Relaxed structures from a DFT study of Ni on Ru's site at the basal ⟨a⟩ edge dislocation in Ru (P63/mmc)

They can include metastable forms and reference structures, such as a clean host or a free molecule. Learned potentials proposed many of the starting structures, and made any amorphous part.

The defect in the dipole's cell (NiRu743), relaxed in PBEsol with the first 500 atoms held:
744
Lattice="41.8698 0 0 0.0729 25.5336 2.3305 0 0 9.3219" pbc="T T T"
Ru 9.901 5.577 0.554
Ru 4.471 1.298 0.74
Ru 15.733 1.311 0.733
Ru 7.262 1.406 0.698
Ru 10.095 1.443 0.69
Ru 12.938 1.419 0.696
Ru 4.173 5.471 0.749
Ru 16.022 5.474 0.738
Ru 7.103 5.578 0.681
Ru 13.245 5.621 0.669
Ru 26.88 0.746 0.822
Ru 29.653 0.678 0.839
Ru 32.44 0.684 0.839
Ru 35.215 0.752 0.82
Ru 24.102 0.865 0.804
Ru 37.989 0.869 0.803
Ru 21.319 1.009 0.784
Ru 40.768 1.008 0.784
Ru 1.676 1.15 0.764
Ru 18.534 1.159 0.763
Ru 29.698 4.915 0.788
Ru 32.416 4.92 0.789
Ru 26.981 4.971 0.786
Ru 35.134 4.976 0.785
Ru 24.264 5.072 0.781
Ru 37.849 5.077 0.781
Ru 21.541 5.201 0.775
Ru 40.57 5.202 0.775
Ru 1.43 5.335 0.768
Ru 18.815 5.339 0.767
Ru 8.628 3.496 1.405
Ru 11.547 3.532 1.365
Ru 0.19 3.17 1.537
Ru 20.036 3.173 1.536
Ru 2.963 3.311 1.514
Ru 17.249 3.324 1.504
Ru 5.788 3.47 1.456
Ru 14.428 3.473 1.461
Ru 36.436 7.144 1.549
Ru 38.963 11.541 1.546
Ru 28.304 2.821 1.577
Ru 31.051 2.791 1.58
Ru 33.801 2.825 1.576
Ru 25.554 2.906 1.566
Ru 36.548 2.911 1.566
Ru 22.799 3.031 1.552
Ru 39.3 3.033 1.553
Ru 39.115 7.257 1.551
Ru 20.35 7.39 1.56
Ru 41.782 7.389 1.557
Ru 2.553 7.53 1.575
Ru 17.712 7.539 1.58
Ru 5.15 7.698 1.622
Ru 15.136 7.723 1.636
Ru 41.578 11.687 1.561
Ru 2.316 11.837 1.58
Ru 17.971 11.848 1.583
Ru 4.92 11.984 1.602
Ru 15.368 11.998 1.605
Ru 7.533 12.089 1.621
Ru 10.146 12.115 1.636
Ru 12.755 12.094 1.623
Ru 41.43 16 1.55
Ru 2.19 16.139 1.56
Ru 4.835 16.262 1.568
Ru 7.493 16.35 1.574
Ru 15.468 16.273 1.569
Ru 10.153 16.38 1.577
Ru 12.812 16.356 1.575
Ru 7.663 7.888 1.708
Ru 12.62 7.874 1.74
Ru 10.159 7.818 1.769
Ru 11.422 5.6 2.842
Ru 8.68 5.588 2.918
Ru 8.665 1.425 3.028
Ru 11.523 1.447 3.008
Ru 14.332 1.374 3.049
Ru 5.598 5.536 3.048
Ru 25.491 0.802 3.143
Ru 36.601 0.806 3.144
Ru 22.711 0.936 3.125
Ru 39.378 0.937 3.123
Ru 0.287 1.079 3.105
Ru 19.927 1.083 3.104
Ru 3.072 1.224 3.084
Ru 17.135 1.235 3.081
Ru 5.876 1.366 3.051
Ru 31.057 4.91 3.119
Ru 33.775 4.941 3.117
Ru 25.622 5.018 3.114
Ru 36.492 5.023 3.114
Ru 22.904 5.135 3.109
Ru 39.209 5.138 3.109
Ru 0.062 5.268 3.103
Ru 20.179 5.269 3.102
Ru 2.804 5.402 3.094
Ru 17.424 5.408 3.087
Ru 14.637 5.551 3.055
Ru 39.031 9.393 3.096
Ru 41.662 9.532 3.106
Ru 2.405 9.682 3.123
Ru 17.877 9.694 3.126
Ru 41.514 13.845 3.095
Ru 2.259 13.991 3.11
Ru 4.883 14.128 3.126
Ru 15.413 14.139 3.127
Ru 7.516 14.218 3.138
Ru 12.781 14.225 3.141
Ru 10.149 14.255 3.145
Ru 41.309 18.143 3.099
Ru 2.106 18.274 3.105
Ru 18.208 18.285 3.106
Ru 4.784 18.389 3.108
Ru 15.529 18.399 3.109
Ru 7.47 18.469 3.11
Ru 10.157 18.503 3.111
Ru 12.845 18.476 3.11
Ru 38.25 22.219 3.148
Ru 41.029 22.362 3.119
Ru 1.918 22.499 3.104
Ru 18.419 22.509 3.104
Ru 4.67 22.621 3.091
Ru 15.664 22.633 3.09
Ru 7.418 22.709 3.08
Ru 10.166 22.745 3.076
Ru 12.916 22.717 3.08
Ru 28.269 0.706 3.165
Ru 31.045 0.668 3.172
Ru 33.83 0.711 3.159
Ru 4.992 9.849 3.151
Ru 15.295 9.866 3.158
Ru 7.577 9.971 3.202
Ru 10.145 9.992 3.228
Ru 12.716 9.982 3.209
Ru 10.095 3.496 3.707
Ru 12.965 3.523 3.729
Ru 4.374 3.387 3.818
Ru 15.847 3.402 3.819
Ru 7.219 3.535 3.766
Ru 6.004 24.78 3.836
Ru 14.339 24.794 3.835
Ru 8.776 24.852 3.818
Ru 11.563 24.857 3.816
Ru 29.679 2.797 3.911
Ru 32.426 2.8 3.909
Ru 26.929 2.857 3.902
Ru 35.174 2.863 3.902
Ru 24.178 2.965 3.89
Ru 37.924 2.969 3.89
Ru 21.42 3.101 3.875
Ru 40.679 3.101 3.876
Ru 1.574 3.241 3.858
Ru 18.645 3.248 3.851
Ru 35.094 7.098 3.878
Ru 37.776 7.198 3.88
Ru 21.679 7.32 3.885
Ru 40.451 7.322 3.884
Ru 1.236 7.458 3.894
Ru 19.028 7.463 3.896
Ru 3.858 7.61 3.922
Ru 16.419 7.627 3.931
Ru 40.271 11.614 3.884
Ru 1.012 11.762 3.901
Ru 3.618 11.914 3.922
Ru 16.671 11.926 3.925
Ru 6.225 12.043 3.942
Ru 14.065 12.057 3.946
Ru 40.121 15.926 3.873
Ru 0.873 16.07 3.886
Ru 3.511 16.205 3.895
Ru 16.792 16.215 3.895
Ru 6.163 16.311 3.901
Ru 14.141 16.321 3.902
Ru 8.823 16.374 3.906
Ru 11.482 16.376 3.906
Ru 39.795 20.197 3.889
Ru 0.649 20.329 3.881
Ru 3.369 20.455 3.876
Ru 16.955 20.466 3.876
Ru 6.086 20.557 3.871
Ru 8.803 20.618 3.868
Ru 11.521 20.618 3.868
Ru 14.239 20.567 3.871
Ru 36.747 24.236 3.919
Ru 39.541 24.381 3.892
Ru 0.451 24.524 3.873
Ru 19.899 24.53 3.872
Ru 3.228 24.663 3.855
Ru 17.116 24.674 3.852
Ru 6.408 7.809 3.983
Ru 13.884 7.835 4.021
Ru 8.841 12.116 3.961
Ru 11.449 12.112 3.962
Ru 8.9 7.882 4.086
Ru 11.399 7.853 4.086
Ru 10.269 5.571 5.209
Ru 13.051 5.58 5.301
Ru 21.319 1.009 5.445
Ru 40.768 1.008 5.445
Ru 1.677 1.151 5.426
Ru 18.533 1.158 5.423
Ru 4.471 1.296 5.399
Ru 15.732 1.314 5.398
Ru 7.263 1.408 5.362
Ru 10.099 1.441 5.35
Ru 12.938 1.415 5.354
Ru 29.699 4.918 5.45
Ru 32.417 4.917 5.449
Ru 26.981 4.971 5.446
Ru 35.133 4.976 5.447
Ru 24.264 5.072 5.442
Ru 37.85 5.078 5.442
Ru 21.542 5.2 5.436
Ru 40.57 5.203 5.437
Ru 1.424 5.335 5.429
Ru 18.805 5.34 5.428
Ru 4.2 5.466 5.408
Ru 16.055 5.485 5.403
Ru 6.974 5.611 5.356
Ru 37.711 9.328 5.423
Ru 40.349 9.462 5.431
Ru 1.101 9.605 5.444
Ru 19.177 9.613 5.447
Ru 40.21 13.77 5.416
Ru 0.951 13.918 5.433
Ru 3.57 14.062 5.449
Ru 39.986 18.074 5.423
Ru 0.77 18.21 5.434
Ru 3.444 18.335 5.437
Ru 16.87 18.346 5.438
Ru 6.126 18.435 5.439
Ru 14.188 18.442 5.44
Ru 8.813 18.493 5.441
Ru 11.502 18.498 5.441
Ru 0.54 22.431 5.442
Ru 19.799 22.439 5.442
Ru 3.295 22.563 5.428
Ru 17.041 22.574 5.428
Ru 6.044 22.671 5.416
Ru 8.793 22.734 5.408
Ru 11.54 22.739 5.406
Ru 14.29 22.681 5.415
Ru 26.879 0.745 5.482
Ru 29.655 0.68 5.501
Ru 32.442 0.682 5.499
Ru 35.215 0.753 5.481
Ru 24.102 0.865 5.465
Ru 37.99 0.869 5.463
Ru 3.703 9.761 5.466
Ru 16.585 9.782 5.469
Ru 6.28 9.925 5.505
Ru 14.003 9.938 5.516
Ru 16.725 14.076 5.45
Ru 6.198 14.183 5.463
Ru 8.833 14.246 5.474
Ru 14.098 14.19 5.466
Ru 11.465 14.251 5.474
Ru 39.644 22.291 5.46
Ru 8.864 9.995 5.552
Ru 11.425 9.997 5.553
Ru 8.654 3.524 6.037
Ru 5.778 3.46 6.131
Ru 11.563 3.492 6.06
Ru 14.411 3.491 6.104
Ru 10.173 24.868 6.145
Ru 28.303 2.821 6.237
Ru 31.052 2.791 6.241
Ru 33.8 2.825 6.238
Ru 25.555 2.905 6.227
Ru 36.549 2.911 6.227
Ru 22.8 3.03 6.213
Ru 39.301 3.033 6.214
Ru 0.189 3.17 6.199
Ru 20.034 3.174 6.195
Ru 2.968 3.313 6.171
Ru 17.253 3.323 6.17
Ru 36.436 7.144 6.209
Ru 39.115 7.258 6.212
Ru 20.35 7.39 6.219
Ru 41.782 7.389 6.219
Ru 2.556 7.528 6.234
Ru 17.717 7.541 6.242
Ru 38.963 11.541 6.207
Ru 41.578 11.687 6.222
Ru 2.316 11.837 6.241
Ru 17.971 11.849 6.244
Ru 41.43 15.999 6.211
Ru 2.19 16.139 6.221
Ru 4.835 16.262 6.229
Ru 7.493 16.349 6.235
Ru 15.468 16.273 6.23
Ru 10.152 16.38 6.238
Ru 12.812 16.356 6.235
Ru 38.414 20.13 6.224
Ru 41.158 20.264 6.215
Ru 2.01 20.394 6.209
Ru 18.316 20.404 6.209
Ru 4.727 20.509 6.204
Ru 15.597 20.52 6.204
Ru 7.445 20.594 6.2
Ru 10.162 20.626 6.198
Ru 12.879 20.6 6.2
Ru 38.146 24.308 6.234
Ru 21.291 24.456 6.213
Ru 40.931 24.453 6.213
Ru 1.84 24.595 6.194
Ru 18.507 24.604 6.193
Ru 4.617 24.726 6.174
Ru 15.727 24.736 6.174
Ru 7.388 24.823 6.159
Ru 12.949 24.831 6.153
Ru 5.148 7.696 6.282
Ru 15.139 7.734 6.302
Ru 4.92 11.984 6.263
Ru 15.369 11.998 6.266
Ru 7.533 12.088 6.28
Ru 10.145 12.115 6.297
Ru 12.755 12.094 6.286
Ru 35.341 24.166 6.268
Ru 10.139 7.82 6.431
Ru 7.669 7.877 6.381
Ru 12.633 7.89 6.387
Ru 8.727 5.606 7.514
Ru 11.46 5.591 7.553
Ru 3.073 1.223 7.745
Ru 17.135 1.237 7.741
Ru 5.872 1.363 7.715
Ru 8.673 1.441 7.674
Ru 11.529 1.432 7.689
Ru 14.325 1.382 7.705
Ru 5.578 5.539 7.727
Ru 14.614 5.551 7.693
Ru 7.418 22.709 7.742
Ru 10.167 22.744 7.737
Ru 12.915 22.716 7.74
Ru 28.265 0.705 7.822
Ru 31.051 0.667 7.833
Ru 33.826 0.711 7.824
Ru 25.493 0.8 7.807
Ru 36.601 0.808 7.803
Ru 22.712 0.935 7.785
Ru 39.378 0.937 7.785
Ru 0.286 1.079 7.766
Ru 19.926 1.083 7.765
Ru 31.057 4.91 7.78
Ru 33.775 4.941 7.779
Ru 25.622 5.018 7.775
Ru 36.492 5.023 7.775
Ru 22.904 5.135 7.77
Ru 39.209 5.138 7.77
Ru 0.06 5.268 7.764
Ru 20.178 5.269 7.763
Ru 2.807 5.401 7.752
Ru 17.427 5.41 7.752
Ru 39.031 9.393 7.757
Ru 41.662 9.532 7.768
Ru 2.405 9.682 7.783
Ru 17.878 9.694 7.788
Ru 4.992 9.846 7.812
Ru 15.296 9.871 7.82
Ru 41.515 13.844 7.756
Ru 2.259 13.991 7.771
Ru 4.883 14.127 7.786
Ru 15.413 14.14 7.789
Ru 7.516 14.219 7.8
Ru 12.781 14.225 7.801
Ru 10.149 14.255 7.806
Ru 41.309 18.143 7.761
Ru 2.105 18.275 7.767
Ru 18.207 18.285 7.767
Ru 4.785 18.389 7.769
Ru 15.53 18.399 7.77
Ru 7.469 18.47 7.771
Ru 10.158 18.503 7.772
Ru 12.845 18.476 7.771
Ru 38.255 22.221 7.804
Ru 41.028 22.362 7.781
Ru 1.919 22.499 7.765
Ru 18.419 22.508 7.765
Ru 4.671 22.622 7.751
Ru 15.664 22.633 7.752
Ru 7.572 9.978 7.861
Ru 10.147 9.992 7.889
Ru 12.711 9.979 7.872
Ru 7.233 3.523 8.403
Ru 10.09 3.501 8.373
Ru 12.978 3.547 8.415
Ru 21.419 3.101 8.536
Ru 40.678 3.101 8.538
Ru 1.576 3.241 8.517
Ru 18.647 3.249 8.515
Ru 4.365 3.387 8.488
Ru 15.836 3.402 8.469
Ru 35.094 7.1 8.539
Ru 37.776 7.197 8.541
Ru 21.679 7.32 8.545
Ru 40.451 7.322 8.545
Ru 40.271 11.614 8.545
Ru 40.12 15.926 8.534
Ru 0.873 16.071 8.547
Ru 39.789 20.197 8.549
Ru 0.649 20.33 8.542
Ru 3.37 20.455 8.537
Ru 16.956 20.466 8.537
Ru 6.086 20.557 8.532
Ru 8.803 20.615 8.529
Ru 11.521 20.622 8.529
Ru 14.238 20.566 8.532
Ru 0.45 24.524 8.534
Ru 19.899 24.531 8.533
Ru 3.229 24.663 8.515
Ru 17.116 24.675 8.513
Ru 6.003 24.781 8.498
Ru 8.778 24.85 8.479
Ru 14.338 24.793 8.495
Ru 11.565 24.858 8.479
Ru 29.678 2.797 8.571
Ru 32.425 2.8 8.572
Ru 26.929 2.857 8.563
Ru 35.175 2.863 8.563
Ru 24.178 2.964 8.551
Ru 37.923 2.969 8.551
Ru 1.237 7.458 8.554
Ru 19.03 7.463 8.559
Ru 3.858 7.607 8.583
Ru 16.42 7.631 8.595
Ru 1.012 11.762 8.562
Ru 3.618 11.912 8.583
Ru 16.671 11.928 8.587
Ru 6.224 12.047 8.604
Ru 8.841 12.112 8.62
Ru 11.449 12.118 8.625
Ru 14.064 12.053 8.607
Ru 3.511 16.204 8.556
Ru 16.792 16.216 8.557
Ru 6.163 16.312 8.562
Ru 14.141 16.32 8.564
Ru 8.823 16.373 8.567
Ru 11.483 16.377 8.567
Ru 36.747 24.234 8.578
Ru 39.541 24.382 8.554
Ru 6.411 7.811 8.66
Ru 13.888 7.837 8.66
Ru 8.905 7.877 8.739
Ru 11.405 7.865 8.753
Ru 37.71 9.328 10.084
Ru 40.349 9.461 10.092
Ru 1.102 9.605 10.105
Ru 19.177 9.613 10.107
Ru 3.701 9.763 10.126
Ru 16.581 9.779 10.133
Ru 40.21 13.77 10.077
Ru 0.951 13.918 10.094
Ru 3.57 14.063 10.11
Ru 16.725 14.075 10.112
Ru 6.198 14.181 10.124
Ru 8.833 14.248 10.134
Ru 11.465 14.249 10.136
Ru 14.098 14.192 10.126
Ru 39.985 18.074 10.086
Ru 0.77 18.21 10.094
Ru 3.444 18.335 10.098
Ru 16.87 18.346 10.099
Ru 6.126 18.434 10.101
Ru 14.188 18.444 10.101
Ru 8.813 18.495 10.102
Ru 11.502 18.497 10.102
Ru 39.642 22.291 10.123
Ru 0.54 22.431 10.102
Ru 19.8 22.439 10.104
Ru 3.295 22.563 10.089
Ru 17.041 22.575 10.089
Ru 6.044 22.671 10.077
Ru 8.793 22.735 10.068
Ru 11.541 22.739 10.069
Ru 14.289 22.68 10.076
Ru 6.283 9.923 10.167
Ru 14.004 9.938 10.177
Ru 8.863 10.001 10.21
Ru 11.424 9.991 10.218
Ru 4.617 24.724 10.837
Ru 15.725 24.739 10.833
Ru 7.392 24.823 10.816
Ru 12.953 24.833 10.817
Ru 10.167 24.869 10.807
Ru 38.411 20.131 10.888
Ru 41.159 20.264 10.876
Ru 2.01 20.394 10.87
Ru 18.316 20.404 10.87
Ru 4.728 20.509 10.865
Ru 15.597 20.52 10.865
Ru 7.445 20.593 10.861
Ru 10.162 20.626 10.859
Ru 12.88 20.6 10.861
Ru 35.346 24.169 10.926
Ru 38.145 24.309 10.896
Ru 21.292 24.456 10.874
Ru 40.932 24.453 10.874
Ru 1.84 24.595 10.855
Ru 18.506 24.604 10.854
Ni 28.511 15.548 1.439
Ru 31.034 15.548 1.427
Ru 31.062 7.031 1.546
Ru 25.691 7.137 1.548
Ru 28.376 7.064 1.547
Ru 33.75 7.065 1.547
Ru 28.439 11.315 1.517
Ru 31.07 11.283 1.509
Ru 33.702 11.317 1.517
Ru 25.81 11.4 1.527
Ru 36.337 11.407 1.531
Ru 23.189 11.538 1.546
Ru 33.627 15.556 1.456
Ru 25.961 15.662 1.496
Ru 36.224 15.687 1.505
Ru 23.368 15.844 1.531
Ru 38.814 15.85 1.534
Ru 20.742 16.004 1.55
Ru 23.014 7.254 1.551
Ru 20.576 11.692 1.563
Ru 18.115 16.149 1.561
Ru 28.585 17.632 2.902
Ru 31.079 17.706 2.892
Ru 33.55 17.657 2.937
Ru 28.465 13.429 3.022
Ru 31.072 13.422 3.02
Ru 33.684 13.447 3.038
Ru 26.08 17.797 3.021
Ru 36.07 17.835 3.036
Ru 28.34 4.936 3.118
Ru 28.409 9.18 3.083
Ru 31.067 9.162 3.08
Ru 33.727 9.186 3.083
Ru 25.753 9.27 3.088
Ru 36.385 9.272 3.089
Ru 23.11 9.389 3.096
Ru 20.483 9.535 3.108
Ru 25.855 13.54 3.052
Ru 36.298 13.55 3.054
Ru 23.253 13.69 3.075
Ru 38.904 13.695 3.077
Ru 20.648 13.849 3.095
Ru 18.036 14.001 3.112
Ru 23.508 17.998 3.078
Ru 38.664 18.003 3.084
Ru 20.873 18.148 3.099
Ru 23.967 22.215 3.146
Ru 21.186 22.364 3.122
Ru 26.81 22.036 3.211
Ru 35.439 22.073 3.188
Ru 29.658 22.043 3.259
Ru 32.565 22.01 3.281
Ru 29.754 11.286 3.844
Ru 32.386 11.292 3.842
Ru 29.787 15.539 3.753
Ru 32.353 15.541 3.762
Ru 27.221 15.596 3.796
Ru 34.936 15.609 3.811
Ru 24.639 15.756 3.847
Ru 29.718 7.037 3.877
Ru 32.406 7.043 3.877
Ru 27.032 7.093 3.878
Ru 24.351 7.193 3.88
Ru 27.124 11.347 3.854
Ru 35.021 11.352 3.854
Ru 24.496 11.464 3.868
Ru 37.651 11.471 3.869
Ru 21.881 11.614 3.884
Ru 19.274 11.77 3.904
Ru 37.516 15.771 3.852
Ru 22.049 15.926 3.871
Ru 19.43 16.078 3.887
Ru 25.164 20.05 3.913
Ru 37.018 20.066 3.91
Ru 22.416 20.199 3.889
Ru 19.678 20.338 3.882
Ru 25.488 24.222 3.919
Ru 22.686 24.38 3.894
Ru 28.178 19.931 3.994
Ru 34.238 19.925 3.966
Ru 28.279 24.121 3.963
Ru 31.118 24.093 3.968
Ru 33.954 24.125 3.956
Ru 30.967 19.963 4.105
Ru 29.818 17.684 5.223
Ru 32.316 17.655 5.226
Ru 27.341 17.701 5.288
Ru 34.809 17.723 5.334
Ru 27.08 9.217 5.416
Ru 29.738 9.162 5.412
Ru 32.397 9.162 5.412
Ru 35.057 9.223 5.416
Ru 24.429 9.324 5.423
Ru 21.795 9.461 5.431
Ru 29.769 13.423 5.355
Ru 32.375 13.42 5.357
Ru 27.157 13.478 5.373
Ru 34.993 13.492 5.376
Ru 24.555 13.613 5.395
Ru 37.601 13.619 5.396
Ru 21.952 13.77 5.415
Ru 19.343 13.926 5.435
Ru 24.809 17.912 5.391
Ru 37.36 17.922 5.396
Ru 22.197 18.075 5.421
Ru 19.544 18.218 5.434
Ru 25.374 22.134 5.497
Ru 36.843 22.144 5.501
Ru 22.575 22.291 5.465
Ru 28.253 22.009 5.582
Ru 31.122 22.037 5.609
Ru 33.999 22 5.554
Ru 31.063 15.544 6.085
Ru 28.504 15.554 6.104
Ru 33.637 15.563 6.117
Ru 31.063 7.034 6.207
Ru 25.691 7.14 6.21
Ru 28.375 7.062 6.209
Ru 33.75 7.066 6.208
Ru 23.013 7.254 6.212
Ru 28.44 11.315 6.178
Ru 31.07 11.282 6.173
Ru 33.704 11.317 6.179
Ru 25.809 11.4 6.191
Ru 36.337 11.406 6.192
Ru 23.187 11.538 6.206
Ru 20.576 11.692 6.224
Ru 25.941 15.671 6.163
Ru 36.226 15.684 6.166
Ru 23.352 15.844 6.194
Ru 38.815 15.85 6.194
Ru 20.742 16.004 6.211
Ru 18.113 16.149 6.222
Ru 23.796 20.13 6.229
Ru 21.042 20.269 6.215
Ru 24.084 24.303 6.236
Ru 26.586 19.983 6.258
Ru 35.618 19.996 6.272
Ru 29.694 24.088 6.309
Ru 32.551 24.109 6.29
Ru 26.888 24.16 6.267
Ru 32.543 19.948 6.4
Ru 29.786 19.936 6.463
Ru 31.062 17.707 7.54
Ru 33.557 17.648 7.611
Ru 28.602 17.66 7.569
Ru 28.408 9.188 7.744
Ru 31.066 9.157 7.741
Ru 33.727 9.186 7.744
Ru 25.753 9.265 7.75
Ru 36.385 9.272 7.75
Ru 28.465 13.445 7.696
Ru 31.07 13.424 7.68
Ru 33.685 13.447 7.696
Ru 25.855 13.541 7.713
Ru 36.298 13.55 7.717
Ru 23.253 13.692 7.736
Ru 38.904 13.695 7.738
Ru 26.091 17.815 7.686
Ru 36.07 17.832 7.696
Ru 23.513 17.999 7.739
Ru 38.666 18.001 7.743
Ru 28.34 4.939 7.778
Ru 23.11 9.389 7.757
Ru 20.484 9.536 7.768
Ru 20.649 13.849 7.757
Ru 18.036 14.002 7.773
Ru 20.874 18.148 7.76
Ru 23.97 22.214 7.812
Ru 21.183 22.365 7.782
Ru 32.585 22.038 7.914
Ru 26.793 22.063 7.853
Ru 35.429 22.062 7.863
Ru 29.671 21.998 7.952
Ru 29.789 15.55 8.428
Ru 32.351 15.535 8.43
Ru 29.719 7.038 8.539
Ru 32.406 7.041 8.538
Ru 27.032 7.092 8.54
Ru 24.351 7.193 8.541
Ru 27.121 11.349 8.516
Ru 29.757 11.29 8.506
Ru 32.386 11.293 8.506
Ru 35.021 11.354 8.515
Ru 24.496 11.468 8.53
Ru 37.65 11.47 8.53
Ru 21.881 11.614 8.546
Ru 27.226 15.601 8.473
Ru 34.932 15.611 8.472
Ru 24.648 15.761 8.51
Ru 37.517 15.769 8.514
Ru 22.051 15.927 8.533
Ru 19.431 16.078 8.548
Ru 19.679 20.337 8.543
Ru 19.274 11.77 8.564
Ru 27.97 19.913 8.638
Ru 34.109 19.958 8.64
Ru 25.198 20.062 8.573
Ru 37.045 20.061 8.57
Ru 22.406 20.199 8.551
Ru 28.282 24.116 8.622
Ru 31.121 24.092 8.627
Ru 33.955 24.128 8.62
Ru 25.486 24.228 8.584
Ru 22.685 24.379 8.554
Ru 31.307 19.942 8.77
Ru 32.305 17.65 9.904
Ru 29.813 17.709 9.868
Ru 29.753 13.414 10.022
Ru 32.369 13.428 10.02
Ru 27.177 13.476 10.042
Ru 34.99 13.49 10.037
Ru 27.371 17.691 9.999
Ru 34.802 17.722 9.979
Ru 24.82 17.908 10.042
Ru 27.08 9.217 10.076
Ru 29.737 9.161 10.072
Ru 32.397 9.164 10.073
Ru 35.057 9.223 10.077
Ru 24.43 9.324 10.084
Ru 21.794 9.461 10.093
Ru 24.558 13.612 10.053
Ru 37.6 13.621 10.057
Ru 21.955 13.773 10.078
Ru 19.344 13.926 10.095
Ru 37.359 17.924 10.057
Ru 22.201 18.074 10.083
Ru 19.545 18.218 10.095
Ru 22.572 22.289 10.124
Ru 28.238 21.984 10.224
Ru 33.984 22.012 10.237
Ru 25.384 22.136 10.168
Ru 36.853 22.144 10.153
Ru 31.134 22.034 10.263
Ru 26.591 19.976 10.937
Ru 35.637 19.994 10.914
Ru 23.797 20.126 10.885
Ru 21.042 20.268 10.877
Ru 26.894 24.154 10.934
Ru 24.084 24.301 10.898
Ru 29.689 24.101 10.95
Ru 32.545 24.094 10.966
Ru 32.516 19.93 11.115
Ru 29.79 19.952 11.091
